Relaxed structures from a DFT study of the reaction Si-O + H2 → Si-H + H-O of one molecule with one Si-O bond in amorphous Si2N2O

They can include metastable forms, forms that only their symmetry keeps from distorting, and reference structures, such as a clean host or a free molecule. Many lattices were held, and may come from another functional. Learned potentials proposed many of the starting structures, and made any amorphous part.

A cell of the film with the gas or its products, at a minimum along the reaction's path (2 H, 44 N, 22 O and 44 Si atoms), relaxed in r2SCAN+rVV10:
112
Lattice="11.2643 -0.0167 0.0338 -0.0167 10.9049 0.0564 0.0338 0.0564 10.6655" pbc="T T T"
H 8.555 1.8 0.107
N 0.887 2.748 0.229
Si 6.044 7.432 0.165
N 2.348 8.027 0.309
Si 0.899 8.946 0.334
Si 8.766 5.928 0.43
O 1.641 5.359 0.549
Si 0.367 1.091 0.556
N 7.072 6.227 0.828
N 3.437 3.289 0.975
N 6.489 10.692 0.986
Si 1.809 3.847 1.138
Si 4.964 9.815 1.099
N 1.214 10.511 1.088
Si 6.511 4.679 1.19
Si 1.827 6.779 1.341
O 5.32 8.235 1.401
O 5.675 2.272 1.626
N 0.307 7.684 1.596
O 10.566 1.081 1.804
N 9.623 5.652 1.89
O 7.669 3.915 1.974
Si 6.666 1.036 2.095
O 5.119 4.833 2.131
N 3.956 10.602 2.185
O 8.182 1.538 2.301
Si 4.461 3.101 2.28
Si 2.281 10.41 2.485
O 1.377 3.962 2.727
N 2.853 6.454 2.715
Si 10.451 6.927 2.737
Si 9.432 0.681 2.87
Si 8.794 4.546 2.937
O 8.794 10.082 2.881
Si 4.405 5.966 3.284
O 2.123 8.99 3.315
O 9.125 7.658 3.374
N 5.977 0.703 3.543
N 10.042 3.603 3.512
O 2.347 0.662 3.566
Si 4.125 0.672 3.666
N 4.1 2.509 3.774
Si 0.285 4.399 3.871
Si 2.954 7.749 3.912
N 4.687 7.495 3.996
Si 8.421 8.964 4.013
O 7.841 5.1 4.14
N 0.051 6.164 4.119
N 9.906 0.975 4.504
N 4.912 4.974 4.55
N 6.791 9.132 4.646
Si 10.154 2.61 4.899
Si 6.234 10.764 4.996
Si 4.672 3.381 5.11
Si 6.552 5.045 5.128
N 4.468 10.799 5.243
N 0.37 3.429 5.347
Si 5.74 7.941 5.301
N 2.349 7.282 5.445
N 9.281 9.378 5.37
N 6.307 3.385 5.729
Si 0.716 6.811 5.674
Si 9.164 0.104 5.859
N 6.718 6.605 5.909
N 7.438 0.646 6.024
N 9.036 2.81 6.123
O 3.616 3.202 6.308
Si 7.424 2.337 6.503
N 4.601 8.477 6.538
Si 3.757 10.064 6.584
O 0.858 5.563 6.717
N 0.109 8.08 6.722
Si 9.832 8.801 6.833
O 2.114 9.966 6.812
Si 3.377 7.277 6.857
Si 0.61 3.984 6.954
O 8.886 5.337 7.078
N 3.87 5.734 7.319
Si 7.719 6.481 7.319
N 10.032 10.51 7.364
Si 9.153 3.77 7.52
Si 3.284 4.067 7.641
O 4.247 0.142 7.717
N 8.626 7.927 7.769
Si 1.275 8.891 7.802
N 7.709 3.043 8.147
N 1.777 3.37 8.068
N 10.668 3.586 8.187
N 2.625 7.952 8.283
N 6.673 5.681 8.466
Si 4.941 5.69 8.69
O 6.544 0.172 8.983
N 4.288 4.094 8.97
Si 10.434 10.61 9.023
Si 4.907 0.172 9.155
Si 0.521 2.751 9.179
Si 7.25 4.24 9.264
N 0.397 9.355 9.288
Si 8.638 8.354 9.447
N 11.165 1.118 9.573
Si 3.536 8.203 9.741
O 4.49 1.557 9.875
N 4.726 6.938 9.861
N 9.045 10.017 9.873
N 7.069 8.573 10.025
H 8.353 1.844 10.062
O 8.655 4.702 10.055
N 4.335 9.741 10.128
Si 7.345 10.276 10.213
Si 4.588 3.106 10.277
O 9.447 7.227 10.297
N 6.146 3.857 10.493

A cell of the film with the gas or its products, at a minimum along the reaction's path (2 H, 44 N, 22 O and 44 Si atoms), relaxed in r2SCAN+rVV10:
112
Lattice="11.2643 -0.0167 0.0338 -0.0167 10.9049 0.0564 0.0338 0.0564 10.6655" pbc="T T T"
N 0.893 2.763 0.239
Si 6.108 7.513 0.165
N 2.379 8.034 0.323
Si 0.934 8.964 0.334
Si 8.785 5.913 0.412
Si 0.367 1.104 0.57
O 1.66 5.374 0.554
N 7.096 6.25 0.797
N 3.437 3.297 0.995
Si 1.809 3.863 1.148
N 1.219 10.526 1.11
N 6.453 10.698 1.078
Si 6.513 4.718 1.187
Si 4.981 9.809 1.161
Si 1.839 6.793 1.349
O 5.319 8.219 1.424
N 0.322 7.697 1.59
O 5.672 2.307 1.654
O 10.567 1.109 1.817
N 9.64 5.661 1.884
O 7.662 3.952 1.983
Si 6.66 1.073 2.137
O 5.116 4.875 2.121
N 3.948 10.595 2.23
Si 4.458 3.13 2.304
O 8.172 1.581 2.368
Si 2.272 10.421 2.52
O 1.381 3.983 2.735
N 2.855 6.472 2.731
Si 10.461 6.944 2.729
Si 9.434 0.713 2.882
Si 8.805 4.563 2.935
O 8.808 10.109 2.886
Si 4.414 5.995 3.282
O 2.104 9 3.349
O 9.135 7.681 3.36
N 10.05 3.619 3.521
O 2.341 0.676 3.597
N 5.966 0.762 3.591
Si 4.118 0.691 3.695
N 4.077 2.537 3.794
Si 0.291 4.421 3.879
Si 2.954 7.763 3.93
N 4.691 7.517 4.01
Si 8.437 8.984 4.012
O 7.865 5.129 4.144
N 0.058 6.184 4.126
N 9.925 0.988 4.518
N 4.927 4.994 4.543
N 6.802 9.153 4.644
Si 10.173 2.625 4.904
Si 6.239 10.78 5.008
Si 4.681 3.406 5.116
Si 6.568 5.068 5.118
Si 5.758 7.955 5.304
N 4.475 10.812 5.269
N 0.385 3.444 5.352
N 9.295 9.382 5.377
N 2.362 7.286 5.465
N 6.326 3.409 5.713
Si 0.723 6.822 5.686
Si 9.196 0.107 5.868
N 6.732 6.616 5.915
N 7.454 0.655 6.041
N 9.052 2.827 6.127
O 3.658 3.207 6.34
Si 7.442 2.357 6.454
N 4.627 8.481 6.547
Si 3.78 10.057 6.597
O 0.86 5.572 6.729
N 0.12 8.088 6.739
O 2.142 9.967 6.817
Si 3.406 7.277 6.863
Si 9.834 8.802 6.85
Si 0.618 3.992 6.963
O 8.882 5.315 7.114
N 3.902 5.737 7.322
Si 7.729 6.479 7.33
N 10.054 10.514 7.373
Si 9.161 3.748 7.548
O 4.284 0.124 7.745
Si 3.299 4.084 7.66
N 8.608 7.935 7.771
Si 1.314 8.886 7.805
N 1.79 3.382 8.073
N 7.7 2.982 8.164
N 10.681 3.579 8.196
N 2.663 7.949 8.288
N 6.689 5.654 8.464
Si 4.965 5.707 8.704
H 6.934 1.092 8.754
O 6.573 0.206 8.995
N 4.274 4.128 9.009
Si 10.516 10.594 9.023
Si 4.859 0.162 9.212
Si 0.538 2.756 9.19
Si 7.258 4.218 9.275
N 0.507 9.384 9.283
Si 8.635 8.37 9.462
N 11.189 1.127 9.581
N 4.796 6.989 9.841
Si 3.564 8.203 9.752
O 4.537 1.585 9.875
N 9.21 9.929 9.893
O 8.665 4.656 10.066
N 7.128 8.726 10.118
O 9.45 7.181 10.239
N 4.35 9.747 10.172
Si 4.588 3.135 10.308
Si 7.621 10.522 10.429
H 8.186 1.028 10.497
N 6.154 3.861 10.507

A cell of the film after the reaction (2 H, 44 N, 22 O and 44 Si atoms), relaxed in r2SCAN+rVV10:
112
Lattice="11.2643 -0.0167 0.0338 -0.0167 10.9049 0.0564 0.0338 0.0564 10.6655" pbc="T T T"
N 0.888 2.765 0.249
Si 6.108 7.521 0.171
N 2.372 8.024 0.325
Si 0.935 8.963 0.338
Si 8.786 5.933 0.438
Si 0.37 1.104 0.576
O 1.656 5.371 0.567
N 7.096 6.265 0.825
N 3.438 3.291 0.986
N 6.424 10.738 0.991
Si 4.967 9.827 1.126
N 1.227 10.525 1.107
Si 1.812 3.859 1.153
Si 6.511 4.732 1.205
Si 1.837 6.79 1.361
O 5.314 8.246 1.419
O 5.664 2.311 1.647
N 0.323 7.7 1.607
O 10.588 1.094 1.839
N 9.634 5.67 1.908
O 7.635 3.966 2.035
Si 6.658 1.074 2.096
O 5.101 4.88 2.123
N 3.957 10.614 2.219
O 8.181 1.572 2.278
Si 4.456 3.137 2.3
Si 2.281 10.429 2.515
O 1.388 3.974 2.744
N 2.857 6.474 2.74
Si 10.466 6.946 2.748
Si 9.414 0.712 2.865
O 8.781 10.109 2.887
Si 8.8 4.574 2.961
Si 4.416 5.996 3.292
O 2.121 9.011 3.349
O 9.146 7.687 3.388
N 10.047 3.618 3.524
O 2.349 0.686 3.592
N 6.005 0.754 3.575
Si 4.129 0.701 3.681
N 4.1 2.538 3.793
Si 0.292 4.41 3.884
Si 2.959 7.768 3.934
N 4.696 7.52 4.014
Si 8.434 8.989 4.023
N 0.064 6.175 4.133
O 7.886 5.135 4.192
N 9.858 1 4.515
N 4.941 4.995 4.548
N 6.802 9.159 4.664
Si 10.15 2.629 4.911
Si 6.233 10.783 5.008
Si 4.687 3.409 5.122
Si 6.572 5.072 5.144
Si 5.756 7.958 5.316
N 4.476 10.823 5.257
N 0.374 3.432 5.358
N 9.287 9.396 5.388
N 2.366 7.289 5.467
N 6.322 3.409 5.743
Si 0.73 6.815 5.689
Si 9.189 0.115 5.887
N 6.727 6.624 5.934
N 9.043 2.823 6.145
N 7.41 0.635 6.158
O 3.641 3.222 6.329
Si 7.433 2.379 6.532
N 4.619 8.497 6.548
Si 3.759 10.066 6.58
O 0.886 5.562 6.725
N 0.117 8.079 6.739
O 2.124 9.958 6.799
Si 3.407 7.279 6.869
Si 9.838 8.805 6.854
Si 0.63 3.985 6.966
O 8.906 5.347 7.105
N 3.913 5.742 7.331
Si 7.738 6.494 7.342
N 10.066 10.522 7.373
Si 9.172 3.781 7.548
O 4.233 0.152 7.725
Si 3.307 4.086 7.665
N 8.614 7.95 7.782
Si 1.309 8.882 7.805
H 6.863 0.147 7.94
N 1.8 3.378 8.082
N 7.727 3.041 8.178
N 10.69 3.594 8.2
N 2.656 7.946 8.288
N 6.707 5.674 8.486
Si 4.979 5.707 8.713
O 6.523 0.081 8.877
N 4.299 4.116 9.003
Si 10.52 10.602 9.026
Si 4.844 0.155 9.182
Si 0.539 2.763 9.198
Si 7.277 4.236 9.3
N 0.503 9.383 9.285
Si 8.642 8.373 9.479
N 11.193 1.132 9.586
Si 3.555 8.197 9.754
O 4.578 1.574 9.875
N 4.792 6.987 9.851
N 9.201 9.945 9.879
O 8.676 4.674 10.102
N 7.135 8.716 10.123
N 4.308 9.753 10.156
Si 4.612 3.125 10.307
O 9.463 7.194 10.262
Si 7.599 10.559 10.345
H 8.134 1.068 10.369
N 6.161 3.882 10.521

A cell of the film with the gas or its products, at a minimum along the reaction's path (2 H, 44 N, 22 O and 44 Si atoms), relaxed in r2SCAN+rVV10:
112
Lattice="11.0211 -0.1372 0.0608 -0.1372 10.9211 0.0347 0.0607 0.0347 10.7902" pbc="T T T"
Si 4.604 6.275 0.051
H 7.637 8.945 0.089
Si 1.74 1.784 0.337
N 10.343 7.391 0.27
Si 2.305 8.062 0.444
N 6.602 2.137 0.477
Si 9.229 6.173 0.781
N 3.014 0.769 0.942
Si 5.626 3.538 0.939
O 5.823 7.001 0.874
N 9.752 4.466 0.968
N 3.074 6.578 0.982
Si 6.279 0.575 1.191
O 9.863 9.889 1.245
O 1.201 2.912 1.354
Si 10.665 8.505 1.503
N 1.365 8.814 1.612
Si 0.02 3.888 1.853
O 7.584 0.098 2.043
N 4.515 2.803 2.082
N 6.051 4.754 2.21
Si 6.562 6.419 2.213
N 8.268 6.784 2.16
O 5.14 0.204 2.288
O 0.924 5.187 2.262
Si 3.89 1.248 2.35
Si 2.394 5.879 2.447
O 0.734 0.724 2.868
N 10.535 7.906 3.07
N 10.229 2.85 3.17
Si 4.793 4.071 3.189
O 3.456 4.945 3.211
Si 1.209 8.411 3.283
O 6.026 7.185 3.577
Si 7.588 0.08 3.69
N 2.036 6.99 3.731
Si 9.249 7.022 3.693
Si 10.578 1.284 3.888
N 3.421 0.913 3.985
O 7.708 3.319 4.021
O 9.399 5.426 4.001
Si 9.219 3.827 4.134
Si 1.768 0.47 4.152
N 9.235 0.207 4.269
N 6.343 1.062 4.421
N 1.504 9.671 4.372
N 7.265 9.447 4.487
O 5.217 3.583 4.676
Si 5.999 8.322 4.76
Si 4.844 0.262 4.913
Si 6.563 2.687 4.965
N 4.637 9.415 4.967
N 0.72 1.456 5.149
N 9.164 7.89 5.3
Si 8.751 9.616 5.314
Si 1.841 6.459 5.378
O 9.706 3.539 5.638
O 2.621 5.092 5.776
N 0.189 6.3 5.951
Si 1.614 9.305 6.016
N 2.49 7.827 6.216
N 5.516 7.409 6.259
Si 4.117 8.383 6.277
N 4.902 0.695 6.61
N 6.927 2.772 6.634
Si 10.36 4.707 6.592
Si 10.343 7.558 6.558
O 2.336 10.637 6.593
Si 0.831 2.138 6.719
N 0.127 9.223 6.743
O 8.839 10.113 6.883
N 0.619 3.872 7.074
Si 2.318 4.14 7.085
N 2.508 2.398 7.188
N 8.816 5.133 7.367
Si 5.883 1.739 7.554
Si 3.64 10.741 7.582
Si 7.479 4.053 7.68
Si 10.252 10.27 7.735
N 10.826 1.062 7.808
N 4.066 9.144 7.81
N 6.09 5.08 7.921
Si 5.884 6.777 7.863
O 3.274 4.776 8.248
N 10.088 7.219 8.237
O 7.349 7.402 8.234
N 4.854 2.71 8.536
Si 8.633 6.441 8.528
O 6.821 0.94 8.614
Si 3.259 2.122 8.703
Si 4.793 4.379 8.81
N 3.448 0.461 9.056
Si 3.438 8.248 9.096
N 7.958 3.319 9.199
N 4.614 6.959 9.167
N 10.351 9.622 9.341
Si 10.512 1.764 9.369
Si -0.03 8.121 9.427
O 10.514 3.373 9.522
N 1.705 7.91 9.564
Si 7.576 1.78 9.792
O 2.46 2.76 9.95
N 9.079 1.005 10.086
Si 9.19 4.142 10.149
N 8.564 5.752 10.074
H 7.534 9.106 10.163
N 0.477 1.057 10.447
N 5.004 4.63 10.519
N 3.611 9.072 10.615
Si 3.847 10.737 10.615
Si 10.064 10.716 10.647
O 5.502 10.798 10.746

A cell of the film after the reaction (2 H, 44 N, 22 O and 44 Si atoms), relaxed in r2SCAN+rVV10:
112
Lattice="11.0211 -0.1372 0.0608 -0.1372 10.9211 0.0347 0.0607 0.0347 10.7902" pbc="T T T"
Si 4.631 6.22 0.074
N 10.335 7.354 0.269
H 7.201 10.37 0.324
Si 1.75 1.795 0.396
N 6.714 2.082 0.421
Si 2.299 7.987 0.445
Si 9.232 6.126 0.782
Si 5.722 3.453 0.928
O 5.831 6.973 0.903
N 2.976 0.727 0.991
N 9.754 4.418 0.965
N 3.086 6.519 0.982
Si 6.596 0.427 1.113
O 9.855 9.861 1.231
O 1.217 2.918 1.404
Si 10.648 8.471 1.502
N 1.355 8.758 1.593
Si 0.005 3.865 1.881
O 5.3 0.045 2.078
N 4.639 2.686 2.065
N 6.067 4.713 2.217
Si 6.577 6.38 2.238
N 8.283 6.736 2.167
O 7.764 0.478 2.292
Si 4.066 1.104 2.289
O 0.887 5.189 2.265
Si 2.389 5.815 2.436
O 0.726 0.684 2.85
O 3.418 4.806 3.143
N 10.54 7.863 3.071
N 10.228 2.818 3.196
Si 4.798 3.991 3.151
Si 1.219 8.354 3.262
O 6.079 7.166 3.613
N 2.068 6.941 3.717
Si 9.257 6.981 3.705
Si 7.643 0.147 3.843
N 3.509 0.801 3.908
Si 10.614 1.255 3.917
O 9.392 5.386 4.03
Si 1.823 0.431 4.085
O 7.694 3.291 4.061
Si 9.211 3.783 4.16
N 1.52 9.63 4.324
N 9.297 0.205 4.432
N 6.314 1.041 4.504
N 7.3 9.46 4.546
O 5.186 3.562 4.67
Si 6.044 8.31 4.796
Si 4.85 0.215 4.96
Si 6.526 2.676 4.984
N 4.668 9.379 4.999
N 0.825 1.456 5.108
N 9.18 7.853 5.315
Si 1.87 6.43 5.368
Si 8.79 9.585 5.377
O 9.711 3.49 5.661
O 2.669 5.079 5.776
N 0.218 6.27 5.943
Si 1.627 9.268 5.964
N 2.512 7.802 6.198
N 5.541 7.389 6.3
Si 4.137 8.354 6.3
O 2.351 10.612 6.501
Si 10.38 4.679 6.583
Si 10.369 7.524 6.559
N 4.874 0.66 6.66
Si 0.888 2.117 6.684
N 6.904 2.753 6.65
N 0.154 9.192 6.723
O 8.861 10.037 6.966
N 0.651 3.852 7.051
Si 2.351 4.132 7.082
N 2.547 2.399 7.179
N 8.829 5.128 7.342
Si 5.868 1.719 7.56
Si 3.563 10.716 7.58
Si 7.501 4.037 7.667
Si 10.306 10.234 7.748
N 10.912 1.024 7.787
N 4.035 9.129 7.832
N 6.104 5.041 7.94
Si 5.901 6.743 7.896
N 10.11 7.193 8.237
O 3.307 4.742 8.261
O 7.361 7.374 8.279
Si 8.653 6.416 8.527
O 6.832 0.893 8.62
N 4.848 2.641 8.584
Si 3.223 2.105 8.718
Si 4.817 4.322 8.837
N 3.22 0.421 9.017
N 8.033 3.283 9.141
Si 3.442 8.203 9.112
N 4.635 6.933 9.196
Si 10.598 1.746 9.342
Si -0.009 8.076 9.437
N 10.426 9.592 9.354
O 10.581 3.357 9.512
H 5.824 0.171 9.608
N 1.719 7.83 9.566
Si 7.675 1.762 9.767
N 9.165 0.981 10
O 2.483 2.757 9.996
Si 9.239 4.105 10.13
N 8.59 5.704 10.063
O 5.364 0.11 10.482
N 0.519 1.052 10.469
N 5.053 4.578 10.538
N 3.587 9.043 10.632
Si 3.614 10.718 10.58
Si 10.114 10.702 10.643

A cell of the film after the reaction (2 H, 44 N, 22 O and 44 Si atoms), relaxed in r2SCAN+rVV10:
112
Lattice="10.8818 0.0427 0.0285 0.0427 10.5321 -0.1121 0.0285 -0.1121 10.9284" pbc="T T T"
Si 1.634 7.893 -0.046
Si 9.498 8.669 0.014
Si 2.795 0.164 0.149
Si 0.684 2.41 0.337
N 9.211 5.295 0.345
Si 8.86 3.569 0.636
Si 7.178 0.134 0.71
Si 2.245 5.045 0.708
Si 5.137 6.12 0.787
N 6.811 6.478 1.342
N 4.681 7.721 1.314
N 3.85 5.113 1.438
O 6.719 9.396 1.404
Si 8.51 6.311 1.597
N 9.306 7.924 1.593
N 3.423 0.005 1.699
O 7.166 1.408 1.67
N 1.852 7.98 1.656
Si 3.407 8.756 1.821
O 1.242 5.422 1.938
N 0.868 2.432 1.954
Si 6.232 7.972 1.982
N 8.96 3.029 2.336
Si 1.423 6.792 2.793
Si 10.58 2.864 3.038
Si 7.737 2.02 3.051
O 8.759 5.746 3.142
O 10.898 9.741 3.083
Si 3.76 5.251 3.179
Si 9.99 8.405 3.152
Si 3.378 0.244 3.425
N 3.709 9.11 3.505
N 2.818 6.59 3.744
N 6.542 8.022 3.65
N 5.322 5.417 3.813
N 10.899 7.085 3.769
N 2.936 3.973 3.894
N 7.255 0.499 4.043
O 1.931 0.662 3.974
O 10.322 1.617 4.137
N 0.03 4.19 4.058
N 6.737 2.889 4.159
Si 0.403 0.282 4.288
Si 9.978 5.656 4.263
O 8.908 8.795 4.314
Si 7.391 9.369 4.33
N 4.364 1.334 4.375
Si 3.413 7.902 4.635
Si 5.995 6.749 4.727
Si 6.045 1.446 4.824
Si 1.508 4.218 4.916
Si 6.055 4.282 4.89
Si 3.546 2.784 4.951
N 6.897 5.586 5.646
N 4.763 7.458 5.638
N 2.036 2.828 5.769
O 6.801 9.32 5.836
N 0.391 10.29 5.842
N 4.863 3.467 5.935
O 1.327 5.458 6.027
N 9.613 5.696 5.994
N 2.605 8.499 5.992
O 9.162 1.324 6.522
H 8.747 7.792 6.545
N 6.313 1.321 6.7
O 7.93 3.589 6.677
Si 1.229 9.053 6.726
Si 8.114 5.281 6.804
Si 0.097 6.094 6.927
Si 3.998 8.215 6.956
O 0.291 7.732 7.068
Si 6.316 10.105 7.148
Si 10.574 0.849 7.17
Si 7.939 2.097 7.211
O 8.177 7.3 7.158
Si 5.034 2.542 7.373
Si 2.059 2.706 7.429
N 4.676 9.731 7.475
H 5.265 5.404 7.598
N 3.512 1.762 7.652
O 0.62 2.013 7.769
O 2.183 4.159 8.165
O 3.683 7.219 8.229
N 1.912 9.864 8.153
Si 3.418 0.174 8.346
N 7.534 9.663 8.286
N 10.207 -0.045 8.594
N 7.922 5.203 8.627
N 10.737 5.531 8.641
O 6.124 7.564 8.641
Si 7.666 7.99 8.578
Si 5.01 6.384 8.655
N 8.06 1.676 8.845
N 5.807 3.099 8.786
Si 8.645 0.114 9.2
Si 1.321 4.885 9.368
Si 0.717 10.087 9.434
Si 6.627 4.469 9.56
Si 9.25 5.809 9.606
Si 6.751 2.104 9.849
N 8.756 7.494 9.798
O 3.817 0.514 9.888
N 5.337 5.524 10.078
N 2.006 6.165 10.367
N 0.274 8.648 10.351
O 6.264 0.69 10.473
N 1.293 0.743 10.634
N 1.533 3.731 10.646
O 2.837 8.924 10.588
N 8.72 10.106 10.747
O 10.011 2.579 10.754
N 7.285 3.419 10.818

A cell of the film with the gas or its products, at a minimum along the reaction's path (2 H, 44 N, 22 O and 44 Si atoms), relaxed in r2SCAN+rVV10:
112
Lattice="11.2643 -0.0167 0.0338 -0.0167 10.9049 0.0564 0.0338 0.0564 10.6655" pbc="T T T"
Si 6.003 7.439 0.128
N 0.901 2.774 0.225
N 2.341 8.049 0.295
Si 0.896 8.971 0.332
Si 8.748 5.965 0.441
Si 0.368 1.127 0.571
O 1.644 5.381 0.554
N 7.039 6.242 0.808
N 3.443 3.314 0.972
N 6.463 10.683 0.974
Si 1.817 3.87 1.139
Si 4.92 9.832 1.064
N 1.209 10.536 1.086
Si 6.504 4.691 1.193
Si 1.834 6.805 1.337
O 5.217 8.235 1.334
O 5.669 2.274 1.615
N 0.317 7.706 1.6
O 10.629 1.145 1.866
N 9.586 5.723 1.916
O 7.658 3.946 2.002
Si 6.67 1.04 2.068
O 5.117 4.846 2.137
H 7.416 8.731 2.058
O 8.203 1.524 2.169
H 7.431 8.012 2.246
N 3.95 10.631 2.172
Si 4.468 3.117 2.275
Si 2.276 10.441 2.486
O 1.384 3.967 2.728
N 2.863 6.483 2.71
Si 10.488 6.951 2.765
Si 9.44 0.728 2.861
O 8.855 10.111 2.896
Si 8.782 4.596 2.956
Si 4.409 5.99 3.285
O 2.13 9.018 3.312
N 6.009 0.721 3.534
N 10.036 3.653 3.52
O 9.258 7.69 3.533
O 2.356 0.69 3.567
Si 4.138 0.694 3.655
N 4.12 2.527 3.772
Si 0.299 4.413 3.875
Si 2.962 7.778 3.908
N 4.7 7.524 3.992
Si 8.448 8.999 4.028
N 0.098 6.168 4.114
O 7.827 5.144 4.158
N 9.862 1.036 4.506
N 4.907 5 4.556
N 6.808 9.164 4.677
Si 10.135 2.659 4.907
Si 6.245 10.794 5.002
Si 4.671 3.405 5.112
Si 6.539 5.079 5.148
N 4.476 10.819 5.227
Si 5.744 7.977 5.309
N 0.364 3.45 5.354
N 2.352 7.312 5.438
N 9.265 9.452 5.396
Si 0.722 6.835 5.671
N 6.298 3.424 5.758
Si 9.148 0.163 5.879
N 6.707 6.636 5.928
N 7.422 0.691 6.048
N 9.025 2.852 6.137
O 3.601 3.218 6.296
Si 7.415 2.374 6.529
N 4.592 8.507 6.538
Si 3.752 10.095 6.569
O 0.863 5.591 6.722
N 0.101 8.114 6.707
Si 9.829 8.848 6.836
O 2.11 9.999 6.808
Si 3.371 7.301 6.85
Si 0.608 4.012 6.958
O 8.887 5.366 7.094
N 3.863 5.751 7.302
Si 7.721 6.51 7.328
N 10.031 10.559 7.379
Si 9.153 3.8 7.538
Si 3.28 4.082 7.634
O 4.243 0.194 7.686
N 8.629 7.957 7.771
Si 1.262 8.925 7.791
N 1.775 3.389 8.069
N 7.723 3.056 8.179
N 10.671 3.623 8.197
N 2.602 7.969 8.267
N 6.676 5.697 8.472
Si 4.94 5.703 8.663
O 6.524 0.205 8.976
N 4.297 4.107 8.953
Si 10.416 10.644 9.038
Si 4.885 0.206 9.132
Si 0.515 2.778 9.186
Si 7.254 4.257 9.28
N 0.385 9.388 9.288
Si 8.622 8.381 9.444
N 11.122 1.158 9.602
Si 3.516 8.223 9.716
N 4.702 6.953 9.819
O 4.468 1.579 9.87
N 9.016 10.046 9.878
N 7.04 8.584 10.001
O 8.653 4.727 10.079
N 4.302 9.773 10.09
Si 7.311 10.285 10.192
Si 4.584 3.126 10.271
O 9.428 7.265 10.31
N 6.146 3.864 10.499

A cell of the film with the gas or its products, at a minimum along the reaction's path (2 H, 44 N, 22 O and 44 Si atoms), relaxed in r2SCAN+rVV10:
112
Lattice="11.2643 -0.0167 0.0338 -0.0167 10.9049 0.0564 0.0338 0.0564 10.6655" pbc="T T T"
N 0.9 2.787 0.203
Si 6.136 7.156 0.194
N 2.384 8.074 0.334
Si 8.888 5.781 0.355
Si 0.924 8.988 0.38
O 1.709 5.405 0.531
Si 0.346 1.144 0.564
N 7.199 5.944 0.669
N 6.505 0.028 0.917
N 3.483 3.277 0.896
Si 1.865 3.877 1.087
N 1.168 10.562 1.135
Si 6.605 4.408 1.154
Si 4.873 10.245 1.189
Si 1.874 6.816 1.36
N 0.35 7.722 1.621
O 5.397 7.21 1.741
O 10.554 1.152 1.817
O 5.841 2.507 1.775
O 7.889 3.832 1.897
N 9.731 5.645 1.852
N 3.794 0.247 2.027
O 5.177 4.796 2
H 5.257 8.164 2.064
Si 6.715 1.166 2.182
H 5.18 9.26 2.239
Si 4.458 3.205 2.256
O 8.221 1.558 2.501
Si 2.227 10.571 2.551
O 1.465 3.995 2.686
N 2.911 6.512 2.712
Si 10.486 6.94 2.732
Si 9.499 0.68 2.933
Si 8.921 4.532 2.898
O 8.862 10.084 2.906
Si 4.61 6.197 3.033
O 2.286 9.076 3.245
O 9.148 7.662 3.371
N 5.896 0.744 3.533
N 10.162 3.588 3.476
Si 4.039 0.85 3.734
O 2.254 0.685 3.767
N 4.05 2.648 3.759
Si 0.38 4.413 3.847
Si 2.971 7.778 3.934
Si 8.454 8.97 4.037
O 7.952 5.144 4.058
N 0.091 6.178 4.121
N 4.67 7.618 4.065
N 5.066 5.126 4.348
N 10.013 0.953 4.555
N 6.808 9.189 4.637
Si 10.252 2.613 4.875
Si 4.707 3.585 5.016
Si 6.648 5.136 5.027
Si 6.218 10.814 4.977
N 0.469 3.431 5.315
Si 5.754 8.003 5.326
N 4.446 10.879 5.27
N 9.284 9.365 5.42
N 2.335 7.366 5.473
N 6.341 3.49 5.648
Si 0.721 6.836 5.699
Si 9.182 0.108 5.879
N 6.788 6.665 5.887
N 7.464 0.711 5.956
N 9.07 2.902 6.015
O 3.64 3.391 6.212
Si 7.46 2.415 6.394
N 4.632 8.536 6.581
Si 3.74 10.094 6.59
O 0.909 5.568 6.713
N 0.089 8.074 6.795
O 2.095 9.982 6.825
Si 0.679 3.978 6.918
Si 3.395 7.346 6.87
Si 9.807 8.808 6.909
O 8.942 5.391 7.076
N 3.897 5.802 7.315
Si 7.748 6.504 7.327
N 9.995 10.518 7.419
Si 9.204 3.799 7.452
Si 3.311 4.131 7.613
O 4.209 0.101 7.785
Si 1.277 8.914 7.846
N 8.569 7.97 7.864
N 7.765 3.035 8.048
N 1.834 3.372 8.052
N 10.717 3.56 8.108
N 2.665 8.01 8.322
N 6.717 5.665 8.457
Si 4.988 5.707 8.652
N 4.343 4.109 8.922
O 6.564 10.904 9.023
Si 10.411 10.618 9.073
Si 4.962 0.12 9.165
Si 0.538 2.762 9.153
Si 7.326 4.188 9.199
N 0.406 9.39 9.333
N 11.117 1.153 9.595
Si 8.635 8.324 9.571
N 4.784 6.951 9.84
Si 3.584 8.221 9.787
O 4.555 1.52 9.86
O 8.8 4.585 9.928
N 9.038 9.998 9.959
Si 4.632 3.084 10.2
O 9.507 7.152 10.273
N 4.414 9.74 10.264
Si 7.342 10.256 10.318
N 6.254 3.671 10.394
N 7.112 8.523 10.369
